Relaxed structures: Fm-3m CsH(100) on Fd-3m Ge(100)

4 cells of CsH(100) on 5 of Ge(100), with [01-1] along [01-3]; the film is strained by +0.2% and +0.2% in the plane and +0.2% along its normal. The learned potential PET-MAD placed the film on the substrate, for up to three pairs of terminations. DFT then relaxed up to 6 Å on each side of the interface, with the rest of the substrate held and the rest of the film rigid, and the same atoms of each slab alone.

The strained slab of Fm-3m CsH(100) alone (24 Cs and 24 H atoms), relaxed in r2SCAN+rVV10:
48
Lattice="4.0008 8.0016 0 -8.0016 4.0008 0 0 0 30.24" pbc="T T F"
Cs -1.149 2.256 7.201
Cs -5.152 4.259 7.201
Cs 0.849 6.255 7.209
Cs -3.159 8.255 7.189
H -2.151 5.252 7.299
H -6.173 7.244 7.307
H -0.168 9.261 7.303
H -4.159 11.243 7.296
H -1.15 2.24 10.337
H -5.147 4.249 10.341
H 0.854 6.247 10.338
H -3.151 8.243 10.334
Cs -2.137 5.244 10.389
Cs -6.143 7.251 10.392
Cs -0.138 9.25 10.395
Cs -4.145 11.26 10.388
Cs -1.137 2.262 13.557
Cs -5.138 4.262 13.557
H -2.137 5.262 13.557
Cs 0.863 6.263 13.557
H -6.138 7.263 13.557
Cs -3.138 8.263 13.557
H -0.137 9.263 13.557
H -4.138 11.264 13.557
H -1.137 2.262 16.721
H -5.138 4.262 16.721
Cs -2.137 5.262 16.721
H 0.863 6.263 16.721
Cs -6.138 7.263 16.721
H -3.138 8.263 16.721
Cs -0.137 9.263 16.721
Cs -4.138 11.264 16.721
Cs -1.126 2.271 19.891
Cs -5.127 4.271 19.891
H -2.144 5.26 19.906
Cs 0.875 6.271 19.891
H -6.145 7.26 19.906
Cs -3.126 8.272 19.891
H -0.143 9.26 19.906
H -4.144 11.261 19.906
H -1.141 2.254 22.985
H -5.142 4.254 22.985
H 0.86 6.255 22.985
H -3.141 8.255 22.985
Cs -2.138 5.26 23.051
Cs -6.139 7.261 23.051
Cs -0.138 9.261 23.051
Cs -4.139 11.261 23.051
